Relaxed structures from a DFT study of P on Ga's site at the As core of the 90° Shockley partial in GaAs (F-43m)

They can include metastable forms and reference structures, such as a clean host or a free molecule. Learned potentials proposed many of the starting structures, and made any amorphous part.

The defect in the dipole's cell (As288Ga287P, charge +2), relaxed in r2SCAN:
576
Lattice="19.6274 -19.6999 0.0151 21.968 19.6999 -0.0305 0 0 16.0337" pbc="T T T"
Ga 22.726 -15.986 0.009
As 15.68 -13.532 0.009
As 22.625 -13.532 0.006
Ga 18 -12.708 0.009
As 10.979 -10.273 0.015
As 17.969 -10.249 0.007
As 24.883 -10.228 0.002
Ga 20.288 -9.432 0.005
As 20.322 -6.974 0.006
As 27.212 -6.976 0.006
Ga 22.64 -6.152 0.004
Ga 29.517 -6.172 0.03
Ga 8.6 -6.134 0.013
Ga 15.699 -6.149 0.001
As 36.211 -3.772 -0.007
As 8.508 -3.67 0.015
As 15.822 -3.689 -0.001
As 22.758 -3.693 0.002
As 29.598 -3.716 0.034
Ga 3.815 -2.875 0.01
Ga 18.182 -2.873 0.004
Ga 25.08 -2.871 -0.001
As 18.517 -0.426 0.002
Ga 1.119 0.423 0.012
As 35.434 2.847 0.017
As 21.138 2.873 -0.004
As 14.348 3.002 -0.004
Ga 23.471 3.709 -0.007
Ga 37.755 3.711 -0.011
Ga 16.639 3.756 -0.003
As 30.625 6.019 -0.007
As 16.707 6.189 0.007
As 23.581 6.163 -0.004
Ga 32.943 6.933 -0.003
Ga 19.003 6.996 -0.002
Ga 25.913 6.97 -0.003
As 12.131 9.42 -0.009
As 19.022 9.442 0.003
As 25.949 9.432 -0.005
Ga 14.428 10.217 0.028
Ga 28.278 10.243 0.003
Ga 21.321 10.265 -0.006
As 21.283 12.72 -0.008
As 28.251 12.713 -0.011
Ga 16.68 13.479 -0.01
Ga 23.586 13.54 -0.014
As 23.477 15.998 -0.023
Ga 18.837 16.809 -0.023
As 3.469 -0.419 0.061
Ga 7.896 0.424 0.068
Ga 30.569 3.496 0.12
As 14.398 12.655 0.071
Ga 13.895 0.62 0.245
Ga 31.883 -2.852 0.285
As 32.523 -0.482 0.676
Ga 11.619 0.619 1.335
As 34.714 -0.637 1.828
Ga 12.174 -6.07 1.945
As 12.232 -3.581 1.861
Ga 24.31 0.426 1.943
As 10.964 2.937 1.903
As 16.983 -16.819 2.008
Ga 19.286 -15.983 2.011
As 19.17 -13.533 2.01
As 26.044 -13.5 1.99
Ga 14.471 -12.748 2.015
Ga 21.473 -12.71 2.007
As 14.466 -10.266 2.008
As 21.438 -10.257 2.007
As 28.307 -10.253 1.994
Ga 30.615 -9.499 2.006
Ga 9.817 -9.411 2.022
Ga 16.8 -9.436 2.013
Ga 23.739 -9.431 2.008
As 30.608 -7.075 2.014
As 16.838 -6.967 2.019
As 23.767 -6.98 2.008
As 9.827 -6.915 2.011
Ga 19.175 -6.155 2.012
Ga 26.072 -6.174 2.005
As 5.026 -3.68 2.021
As 19.299 -3.694 2.018
As 26.159 -3.72 2.006
Ga 35.108 -3.045 2.04
Ga 21.638 -2.861 2.004
Ga 28.46 -2.932 2.017
Ga 14.668 -2.827 1.983
As 28.803 -0.484 1.974
As 21.954 -0.411 1.986
Ga 17.477 0.43 2.021
Ga 39.256 0.426 1.952
As 4.239 2.874 1.998
As 17.709 2.879 2.003
As 24.625 2.871 1.989
Ga 34.131 3.571 2.02
Ga 20.018 3.707 2.001
Ga 26.997 3.668 2.011
Ga 6.489 3.764 1.961
Ga 13.211 3.827 1.978
As 27.089 6.133 1.994
As 34.102 6.07 1.998
As 13.267 6.243 2.005
As 20.125 6.159 2.002
Ga 29.45 6.895 2.015
Ga 8.701 7.019 1.951
Ga 15.574 6.99 2.011
Ga 22.435 6.989 2
As 15.579 9.425 2.026
As 22.472 9.446 1.999
As 29.47 9.396 1.996
Ga 17.87 10.247 2.007
Ga 24.787 10.267 1.996
As 17.828 12.696 2.005
As 24.762 12.728 1.992
Ga 20.115 13.528 1.994
Ga 27.081 13.555 1.995
As 20 15.983 1.98
Ga 22.283 16.815 1.975
As 21.96 19.272 1.968
Ga 32.891 -6.287 2.121
Ga 7.345 -2.813 2.058
As 15.172 -0.406 2.064
Ga 4.639 0.43 2.057
As 32.852 -3.865 2.248
As 7.028 -0.356 2.198
As 31.712 2.712 2.16
Ga 31.103 0.28 2.461
As 11.756 -0.371 3.67
Ga 11.169 -2.772 3.917
As 38.093 -0.43 3.92
Ga 27.642 0.396 3.91
Ga 35.709 0.405 3.896
Ga 9.856 3.814 3.935
As 9.844 6.239 3.949
As 20.439 -16.824 4.013
Ga 22.726 -15.987 4.015
As 15.679 -13.544 4.013
As 22.616 -13.54 4.012
Ga 17.999 -12.717 4.012
Ga 24.905 -12.716 4.008
As 10.981 -10.269 4.023
As 17.971 -10.259 4.012
As 24.863 -10.273 4.01
Ga 27.158 -9.475 4.002
Ga 13.304 -9.397 4.004
Ga 20.289 -9.44 4.011
As 20.325 -6.983 4.011
As 27.156 -7.045 4.01
As 13.322 -6.906 3.984
Ga 29.465 -6.331 4.016
Ga 22.638 -6.154 4.009
Ga 15.678 -6.117 4.019
Ga 8.672 -6.028 4.021
As 29.455 -3.92 4.007
As 36.249 -3.781 4.048
As 22.752 -3.698 4.007
As 15.771 -3.647 4.03
As 8.693 -3.514 4.026
Ga 3.788 -2.888 4.012
Ga 18.152 -2.854 4.017
Ga 25.066 -2.877 4.003
As 3.45 -0.43 4.011
As 25.336 -0.424 3.978
Ga 1.121 0.424 3.987
Ga 20.848 0.427 4.015
As 28.142 2.821 4.028
As 14.288 2.885 3.965
As 21.143 2.875 4.002
As 35.42 2.85 3.993
As 7.574 2.992 3.986
Ga 16.586 3.697 4.005
Ga 23.477 3.707 3.995
Ga 37.753 3.698 3.975
As 16.681 6.148 4.014
As 23.593 6.166 3.997
Ga 32.939 6.939 4.006
Ga 12.137 7.024 4.008
Ga 18.983 6.969 4.006
Ga 25.926 6.986 3.996
As 12.128 9.448 4.013
As 19.011 9.42 4.007
As 25.969 9.454 3.995
Ga 14.44 10.197 4.041
Ga 21.31 10.253 4.003
Ga 28.304 10.277 3.994
As 21.272 12.709 3.998
As 28.308 12.767 3.989
Ga 16.692 13.474 4.028
Ga 23.574 13.53 3.992
As 23.457 15.986 3.981
Ga 18.856 16.819 3.986
As 18.494 -0.407 4.064
Ga 14.058 0.421 4.06
Ga 30.565 3.598 4.119
As 30.598 6.085 4.063
As 14.424 12.622 4.08
Ga 31.669 -3.051 4.254
Ga 8.052 0.608 4.26
As 31.136 -0.658 4.803
Ga 10.321 0.612 5.353
As 28.829 -0.63 5.778
As 34.787 -0.485 5.939
Ga 39.26 0.42 5.927
As 10.943 2.931 5.916
As 16.964 -16.826 6.012
Ga 19.273 -15.993 6.016
As 19.161 -13.539 6.02
As 26.043 -13.501 6.024
Ga 14.509 -12.705 6.016
Ga 21.467 -12.719 6.019
As 21.43 -10.266 6.018
As 28.308 -10.256 6.006
As 14.485 -10.237 6.005
Ga 30.61 -9.481 6.034
Ga 9.817 -9.405 6.026
Ga 16.815 -9.426 6.014
Ga 23.73 -9.442 6.012
As 30.604 -7.054 6.042
As 16.851 -6.965 6.01
As 23.751 -6.994 6.016
As 9.828 -6.912 6.025
Ga 19.184 -6.153 6.013
Ga 26.056 -6.206 6.014
Ga 12.173 -6.066 6.007
As 26.117 -3.761 6.016
As 5.003 -3.707 6.008
As 19.305 -3.696 6.011
As 12.225 -3.573 6.004
Ga 28.416 -3.034 5.99
Ga 21.641 -2.865 6.011
Ga 35.08 -2.948 6.023
Ga 7.314 -2.837 6.011
As 21.955 -0.416 6.012
Ga 4.484 0.432 6.034
Ga 24.273 0.441 5.988
As 4.234 2.884 6.005
As 17.692 2.871 6.013
As 24.607 2.883 6.005
Ga 13.233 3.731 5.976
Ga 20.012 3.696 6.006
Ga 26.964 3.7 5.994
Ga 34.239 3.685 6.029
Ga 6.498 3.764 6.018
As 34.157 6.148 6.006
As 13.256 6.174 5.997
As 20.122 6.153 6.01
As 27.072 6.16 6.007
Ga 8.706 7.01 5.97
Ga 15.557 6.966 6.021
Ga 22.435 6.979 6.003
Ga 29.416 6.97 6.031
As 15.576 9.403 6.041
As 22.469 9.437 6.005
As 29.456 9.445 6.013
Ga 17.872 10.22 6.016
Ga 24.786 10.255 6
As 17.845 12.663 6.018
As 24.753 12.715 5.995
Ga 20.121 13.528 6.003
Ga 27.072 13.532 5.988
As 20.014 15.986 5.991
Ga 22.295 16.822 5.989
As 21.986 19.282 5.964
Ga 32.902 -6.298 6.096
Ga 14.636 -2.795 6.058
As 6.78 -0.415 6.095
Ga 17.327 0.429 6.07
As 31.912 2.818 6.135
As 32.871 -3.868 6.178
As 14.929 -0.341 6.197
Ga 32.556 0.437 6.451
As 10.188 -0.399 7.676
Ga 10.826 -2.797 7.919
As 25.462 -0.419 7.93
Ga 27.84 0.424 7.873
Ga 35.93 0.385 7.895
Ga 9.87 3.782 7.934
As 20.439 -16.824 8.02
Ga 22.727 -15.988 8.024
As 15.682 -13.533 8.023
As 22.624 -13.535 8.022
Ga 18.002 -12.708 8.026
Ga 24.905 -12.674 8.017
As 10.982 -10.26 8.033
As 17.969 -10.249 8.024
As 24.878 -10.233 8.018
Ga 13.314 -9.423 8.013
Ga 20.288 -9.432 8.022
Ga 27.182 -9.433 8.01
As 20.321 -6.974 8.023
As 27.201 -6.988 8.02
As 13.353 -6.947 7.991
Ga 22.638 -6.152 8.021
Ga 29.506 -6.202 8.038
Ga 8.599 -6.13 8.03
Ga 15.701 -6.146 8.019
As 36.236 -3.795 8.006
As 8.508 -3.667 8.032
As 15.823 -3.687 8.017
As 22.753 -3.691 8.02
As 29.56 -3.746 8.031
Ga 3.817 -2.878 8.026
Ga 18.183 -2.872 8.022
Ga 25.072 -2.864 8.011
As 18.518 -0.425 8.021
As 38.233 -0.439 7.965
Ga 1.124 0.422 8.024
Ga 20.845 0.428 8.006
As 35.453 2.822 8.011
As 7.624 2.89 8.001
As 21.136 2.875 8.014
As 28.171 2.858 7.971
As 14.349 3.003 8.014
Ga 23.469 3.71 8.01
Ga 37.762 3.71 8
Ga 16.64 3.756 8.017
As 30.598 6.108 8.026
As 9.838 6.211 7.969
As 16.708 6.189 8.026
As 23.58 6.164 8.013
Ga 12.137 6.988 8
Ga 19.004 6.995 8.018
Ga 25.91 6.975 8.013
Ga 32.939 6.95 8.008
As 12.132 9.417 8.011
As 19.024 9.44 8.025
As 25.947 9.437 8.011
Ga 14.432 10.203 8.047
Ga 21.323 10.264 8.011
Ga 28.273 10.255 8.018
As 21.284 12.719 8.008
As 28.249 12.721 8.005
Ga 16.692 13.464 8.012
Ga 23.588 13.539 8.003
As 23.479 15.997 7.994
Ga 18.857 16.798 7.997
As 3.473 -0.421 8.076
Ga 7.894 0.424 8.084
Ga 30.577 3.626 8.066
As 14.409 12.639 8.087
Ga 31.872 -3.023 8.228
Ga 13.895 0.62 8.264
As 32.439 -0.635 8.719
Ga 11.62 0.618 9.351
As 34.725 -0.607 9.782
As 12.233 -3.578 9.878
As 28.72 -0.475 9.931
As 10.964 2.937 9.921
As 16.996 -16.816 10.02
Ga 19.296 -15.98 10.026
As 19.174 -13.53 10.026
As 26.044 -13.5 10.008
Ga 14.473 -12.749 10.027
Ga 21.476 -12.708 10.024
As 14.467 -10.266 10.023
As 21.44 -10.255 10.024
As 28.307 -10.252 10.011
Ga 30.614 -9.498 10.026
Ga 9.818 -9.402 10.04
Ga 16.801 -9.436 10.03
Ga 23.741 -9.429 10.025
As 30.604 -7.07 10.033
As 16.84 -6.967 10.036
As 23.767 -6.978 10.024
As 9.828 -6.908 10.03
Ga 19.177 -6.154 10.03
Ga 26.071 -6.172 10.02
Ga 12.175 -6.066 9.963
As 5.026 -3.68 10.041
As 19.302 -3.692 10.037
As 26.157 -3.717 10.017
Ga 35.119 -3.023 10.019
Ga 21.64 -2.859 10.024
Ga 28.459 -2.933 10.022
Ga 14.67 -2.825 10
As 21.963 -0.41 10.005
Ga 17.48 0.429 10.041
Ga 24.321 0.429 9.957
Ga 39.293 0.435 9.976
As 4.238 2.874 10.015
As 17.711 2.879 10.023
As 24.631 2.874 10.003
Ga 34.158 3.559 10.011
Ga 20.02 3.706 10.021
Ga 27.005 3.669 10.006
Ga 6.489 3.765 9.979
Ga 13.211 3.827 9.996
As 27.086 6.138 10.011
As 34.104 6.063 10.003
As 13.268 6.243 10.024
As 20.127 6.159 10.022
Ga 29.432 6.942 10.035
Ga 8.701 7.019 9.969
Ga 15.575 6.99 10.032
Ga 22.437 6.989 10.019
As 22.473 9.446 10.018
As 29.462 9.428 10.021
Ga 17.871 10.246 10.03
Ga 24.788 10.267 10.016
As 17.832 12.695 10.032
As 24.763 12.728 10.011
Ga 20.121 13.522 10.014
Ga 27.081 13.556 10.015
As 20.009 15.976 10.003
Ga 22.29 16.813 9.997
As 21.984 19.272 9.993
Ga 32.896 -6.313 10.132
Ga 7.345 -2.812 10.077
As 15.175 -0.404 10.083
Ga 4.64 0.43 10.074
As 31.695 2.772 10.1
As 15.58 9.425 10.05
As 32.875 -3.881 10.241
As 7.028 -0.355 10.216
Ga 30.956 0.413 10.332
As 11.756 -0.371 11.687
Ga 11.169 -2.772 11.935
As 38.126 -0.437 11.934
Ga 27.662 0.403 11.944
Ga 35.757 0.399 11.92
As 20.442 -16.821 12.033
Ga 22.729 -15.983 12.033
As 15.683 -13.54 12.026
As 22.62 -13.536 12.03
Ga 18.004 -12.714 12.028
Ga 24.909 -12.709 12.025
As 10.984 -10.269 12.037
As 17.974 -10.256 12.029
As 24.869 -10.264 12.027
Ga 27.165 -9.462 12.019
Ga 13.306 -9.396 12.019
Ga 20.292 -9.437 12.029
As 20.329 -6.98 12.029
As 27.165 -7.027 12.026
As 13.323 -6.905 12
Ga 29.473 -6.301 12.035
Ga 22.643 -6.151 12.028
Ga 15.679 -6.117 12.036
Ga 8.672 -6.026 12.041
As 29.468 -3.874 12.026
As 22.761 -3.695 12.025
As 15.772 -3.647 12.048
As 8.693 -3.513 12.044
Ga 3.79 -2.887 12.034
Ga 18.154 -2.853 12.035
Ga 25.079 -2.873 12.025
As 3.456 -0.429 12.033
As 25.352 -0.42 11.998
Ga 1.131 0.428 12.013
Ga 20.858 0.426 12.035
As 28.152 2.832 12.032
As 35.446 2.846 11.992
As 14.288 2.885 11.983
As 21.148 2.874 12.02
As 7.574 2.994 12.004
Ga 16.586 3.697 12.023
Ga 23.484 3.705 12.011
Ga 37.773 3.704 11.986
Ga 9.856 3.816 11.953
As 16.682 6.148 12.034
As 9.845 6.242 11.967
As 23.594 6.165 12.016
Ga 32.948 6.939 12.012
Ga 12.137 7.028 12.025
Ga 18.983 6.969 12.025
Ga 25.927 6.983 12.014
As 19.012 9.42 12.028
As 12.128 9.453 12.032
As 25.97 9.452 12.015
Ga 21.311 10.252 12.023
Ga 28.302 10.282 12.023
As 21.274 12.708 12.019
As 28.307 12.77 12.013
Ga 16.686 13.494 12.043
Ga 23.576 13.529 12.013
As 23.459 15.985 12.004
Ga 18.864 16.812 12.007
As 36.234 -3.746 12.056
As 18.501 -0.407 12.083
Ga 14.058 0.421 12.076
Ga 30.568 3.629 12.085
As 30.6 6.105 12.067
Ga 14.439 10.206 12.063
As 14.419 12.637 12.108
Ga 31.714 -3.072 12.245
Ga 8.052 0.61 12.278
As 31.118 -0.612 12.629
P 32.84 0.78 13.12
Ga 10.321 0.613 13.369
As 28.87 -0.578 13.843
As 10.943 2.932 13.933
As 16.965 -16.818 14.033
Ga 19.276 -15.989 14.036
As 19.164 -13.535 14.037
As 26.045 -13.497 14.042
Ga 14.514 -12.708 14.031
Ga 21.47 -12.715 14.036
As 21.435 -10.26 14.035
As 14.485 -10.24 14.02
As 28.308 -10.25 14.024
Ga 9.818 -9.413 14.043
Ga 16.816 -9.427 14.031
Ga 23.737 -9.434 14.03
As 16.851 -6.966 14.027
As 23.763 -6.985 14.033
As 9.828 -6.918 14.042
Ga 19.185 -6.153 14.031
Ga 26.069 -6.189 14.035
Ga 12.172 -6.069 14.024
As 5.004 -3.706 14.029
As 19.309 -3.695 14.028
As 26.148 -3.741 14.035
As 12.224 -3.576 14.021
Ga 28.453 -2.993 14.036
Ga 35.023 -2.967 14.033
Ga 21.646 -2.865 14.029
Ga 7.315 -2.836 14.029
As 21.968 -0.416 14.033
As 34.715 -0.432 13.97
Ga 24.294 0.438 14.014
Ga 39.261 0.43 13.954
As 4.235 2.886 14.024
As 17.694 2.869 14.03
As 24.615 2.881 14.024
Ga 13.232 3.732 13.992
Ga 20.014 3.695 14.022
Ga 26.974 3.693 14.009
Ga 34.277 3.689 14.029
Ga 6.499 3.767 14.035
As 34.157 6.147 14.02
As 13.256 6.175 14.014
As 20.123 6.152 14.027
As 27.077 6.152 14.026
Ga 8.707 7.015 13.986
Ga 15.556 6.97 14.038
Ga 22.436 6.978 14.02
As 22.47 9.436 14.024
As 29.461 9.426 14.035
Ga 17.868 10.229 14.031
Ga 24.786 10.252 14.02
As 17.838 12.677 14.032
As 24.755 12.714 14.015
Ga 20.119 13.528 14.022
Ga 27.072 13.533 14.011
As 20.01 15.986 14.015
Ga 22.292 16.823 14.008
As 21.985 19.284 13.984
Ga 30.608 -9.471 14.051
As 30.598 -7.041 14.062
Ga 32.887 -6.267 14.119
Ga 14.635 -2.796 14.074
As 6.782 -0.415 14.114
Ga 4.486 0.434 14.056
Ga 17.327 0.427 14.085
As 31.942 2.761 14.069
Ga 29.426 6.943 14.058
As 15.574 9.409 14.06
As 32.813 -3.83 14.245
As 14.929 -0.343 14.212
As 10.19 -0.4 15.692
Ga 10.826 -2.799 15.935
As 20.438 -16.822 16.04
Ga 24.906 -12.67 16.034
Ga 13.311 -9.43 16.03
Ga 27.186 -9.423 16.028
As 13.351 -6.953 16.008
As 25.478 -0.427 15.964
As 38.18 -0.43 15.958
Ga 20.844 0.427 16.02
Ga 27.863 0.412 15.974
Ga 35.859 0.417 15.993
As 28.156 2.839 16.004
As 7.625 2.891 16.017
Ga 9.87 3.784 15.95
As 9.839 6.213 15.984
Ga 12.137 6.991 16.015
